Relaxed surfaces of As4S3 (Pnma)

Miller indices refer to the conventional cell with roughly a = 11.2 Å, b = 9.9 Å, c = 6.6 Å. A slab's termination, or an adsorbate's site, needn't be the most stable one. Unless it was free, the lattice is the bulk crystal's, which may come from another functional.

A (120) slab (48 As and 36 S atoms), relaxed in r2SCAN+rVV10:
84
Lattice="6.5659 0 0 0 24.558 0 0 0 31.3881" pbc="T T F"
As 4.714 7.852 6.936
S 6.415 6.46 7.183
As 5.797 10.065 7.284
S 1.328 9.473 7.648
As 1.225 7.46 8.641
As 5.084 2.762 9.206
As 4.623 8.971 9.171
S 3.416 1.332 9.491
As 3.961 4.954 9.563
S 0.292 12.634 9.832
S 1.879 4.308 9.97
S 6.277 7.95 10.224
As 1.897 11.466 10.817
As 2.042 2.305 10.97
As 5.189 3.892 11.437
As 5.421 13.188 11.457
As 4.762 22.212 11.456
S 6.423 20.775 11.74
As 5.891 24.4 11.819
S 2.996 7.457 12.108
S 1.405 23.744 12.236
S 5.189 11.138 12.363
S 3.571 2.84 12.525
As 0.684 10.375 12.686
S 0.335 14.009 12.927
As 1.371 6.332 13.121
As 1.924 12.475 13.112
As 1.232 21.737 13.224
As 4.461 7.999 13.723
As 5.171 17.147 13.673
As 4.657 23.338 13.689
S 3.551 15.652 13.88
As 3.964 19.286 14.054
S 0.268 2.314 14.438
S 1.892 18.565 14.392
S 4.65 5.964 14.656
S 6.271 22.283 14.778
As 2.573 5.252 15.003
S 3.001 8.884 15.183
As 2.09 16.539 15.335
As 1.379 7.384 15.4
As 1.894 1.197 15.452
As 5.177 18.217 15.936
As 4.662 12.03 15.988
As 5.373 2.875 16.053
S 6.284 10.53 16.205
As 5.856 14.162 16.385
S 2.988 21.69 16.61
S 1.368 13.45 16.732
S 3.551 17.1 16.95
S 5.175 0.849 16.996
As 0.681 0.128 17.334
S 0.268 3.763 17.508
As 1.888 2.267 17.715
As 1.178 11.415 17.665
As 1.374 20.634 17.699
As 4.515 22.235 18.164
As 5.207 6.94 18.276
As 4.654 13.083 18.267
S 3.618 5.405 18.461
As 3.967 9.039 18.702
S 0.288 16.574 18.863
S 1.907 8.276 19.025
S 4.688 20.228 19.152
S 6.279 11.957 19.28
As 2.608 19.573 19.569
S 3.14 23.197 19.648
As 2.138 6.226 19.931
As 1.479 21.76 19.932
As 1.906 15.522 19.951
As 5.325 17.109 20.418
As 5.18 7.948 20.571
S 2.994 11.465 21.164
S 5.162 15.106 21.418
S 3.575 6.78 21.556
As 0.678 14.46 21.825
S 0.133 18.082 21.898
As 1.34 10.443 22.217
As 1.801 16.653 22.182
As 4.508 11.954 22.747
S 4.611 9.941 23.74
As 2.514 9.35 24.104
S 3.132 12.954 24.205
As 1.431 11.563 24.452

A (430) slab (96 As and 72 S atoms), relaxed in r2SCAN+rVV10:
168
Lattice="6.5659 0 0 0 51.9805 0 0 0 31.2524" pbc="T T F"
S 3.042 50.218 6.869
As 5.806 5.934 7.844
As 1.443 49.475 8.201
As 4.468 51.324 8.189
As 4.656 3.812 8.443
S 1.335 5.468 8.372
S 0.318 9.315 9.039
S 3.013 35.427 9.05
S 6.327 2.576 9.199
S 2.978 0.618 9.28
S 4.715 49.747 9.775
As 4.667 5.741 10.036
As 4.103 17.218 10.048
As 5.764 43.131 10.005
As 1.395 51.223 9.989
As 1.22 4.027 10.093
As 5.449 10.502 10.282
As 2.664 49.122 10.34
As 1.923 8.669 10.423
As 1.413 34.688 10.384
As 4.437 36.54 10.368
S 2.009 16.714 10.539
S 1.293 42.676 10.542
As 5.262 15.079 10.565
As 4.618 41.011 10.621
S 2.984 20.576 11.206
S 0.188 46.513 11.222
S 0.361 11.867 11.272
S 3.598 13.8 11.261
S 6.34 5.178 11.372
S 6.292 39.787 11.39
S 2.945 37.818 11.452
S 5.221 9.03 11.973
S 4.684 34.967 11.96
As 1.959 10.555 12.073
As 5.761 28.362 12.146
As 4.009 2.421 12.214
As 2.121 15.203 12.199
As 5.229 16.939 12.238
As 1.363 36.444 12.165
As 4.623 42.954 12.198
As 1.179 41.249 12.276
As 4.433 21.708 12.484
As 2.632 34.345 12.525
As 5.359 47.697 12.52
As 0.717 8.472 12.58
As 1.379 19.893 12.569
As 1.848 45.88 12.554
As 5.19 0.298 12.695
As 4.608 26.242 12.746
S 1.289 27.893 12.674
S 1.926 1.909 12.791
S 3.031 5.722 13.34
S 0.168 31.718 13.398
S 0.304 49.079 13.437
S 3.547 16.313 13.536
S 2.969 23.047 13.525
S 6.277 25.003 13.502
S 6.294 42.406 13.543
S 3.554 50.994 13.467
S 4.656 20.175 14.122
S 5.196 46.226 14.211
As 1.926 47.772 14.198
As 5.874 13.566 14.325
As 1.365 21.721 14.287
As 4.623 28.171 14.339
As 5.197 2.166 14.375
As 1.173 26.451 14.395
As 3.977 39.617 14.388
As 2.098 0.408 14.455
As 4.495 6.85 14.619
As 1.398 5.089 14.705
As 2.593 19.613 14.714
As 1.828 31.092 14.731
As 5.329 32.892 14.695
As 0.715 45.682 14.753
As 4.673 11.47 14.875
S 1.395 13.04 14.869
As 5.161 37.496 14.87
S 1.895 39.103 14.967
S 3.004 42.919 15.515
S 3.039 8.243 15.608
S 6.302 10.173 15.636
S 0.269 16.847 15.579
S 0.264 34.28 15.617
S 3.527 36.21 15.645
S 3.562 1.534 15.737
S 6.297 27.606 15.674
S 4.671 5.35 16.285
As 1.405 6.957 16.383
S 5.171 31.414 16.383
As 1.893 32.984 16.378
As 4.738 13.361 16.522
As 3.973 24.84 16.539
As 5.168 39.365 16.547
As 5.851 50.752 16.499
As 1.237 11.562 16.558
As 2.071 37.604 16.633
As 4.468 44.045 16.798
As 2.589 4.836 16.864
As 1.943 16.282 16.913
As 5.393 18.003 16.857
As 0.692 30.887 16.927
As 1.369 42.287 16.877
As 5.201 22.732 16.966
S 1.37 50.208 17.041
S 1.91 24.278 17.13
As 4.639 48.661 17.055
S 0.272 2.047 17.71
S 3.597 21.406 17.727
S 3.019 28.14 17.716
S 0.289 19.45 17.75
S 3.012 45.44 17.786
S 6.262 47.354 17.815
S 6.398 12.735 17.854
S 3.535 38.731 17.912
As 1.958 18.211 18.507
S 4.64 42.544 18.461
S 5.277 16.56 18.578
As 1.376 44.155 18.557
As 3.934 10.108 18.727
As 5.187 24.56 18.683
As 5.849 35.981 18.673
As 1.207 48.736 18.733
As 4.718 50.553 18.699
As 2.133 22.745 18.768
As 5.387 3.204 18.977
As 1.337 27.515 19.014
As 2.557 42.032 19.038
As 1.943 1.499 19.054
As 5.203 8.009 19.088
As 0.805 16.091 19.107
As 4.445 29.25 19.053
As 4.607 33.898 19.179
S 1.882 9.486 19.293
S 1.344 35.423 19.279
S 3.621 6.636 19.801
S 0.274 4.667 19.863
S 0.226 39.275 19.88
S 3.581 23.877 20.047
S 2.968 30.653 19.991
S 6.205 32.587 19.981
S 6.378 49.921 20.03
As 1.948 3.442 20.631
S 5.273 1.777 20.71
S 4.557 27.739 20.713
As 1.303 29.374 20.687
As 4.642 35.784 20.83
As 2.129 7.913 20.884
As 5.153 9.765 20.868
As 3.902 47.312 20.913
As 1.117 33.951 20.97
As 0.802 1.322 21.247
As 2.463 27.235 21.205
As 1.899 38.712 21.216
As 5.346 40.426 21.159
As 5.171 45.211 21.264
S 1.85 46.687 21.477
S 3.588 43.835 21.972
S 0.239 41.878 22.053
S 3.552 9.026 22.202
S 6.248 35.138 22.213
As 1.91 40.641 22.81
S 5.231 38.985 22.88
As 2.098 45.109 23.063
As 5.123 46.959 23.051
As 0.759 38.519 23.408
S 3.524 46.216 24.384
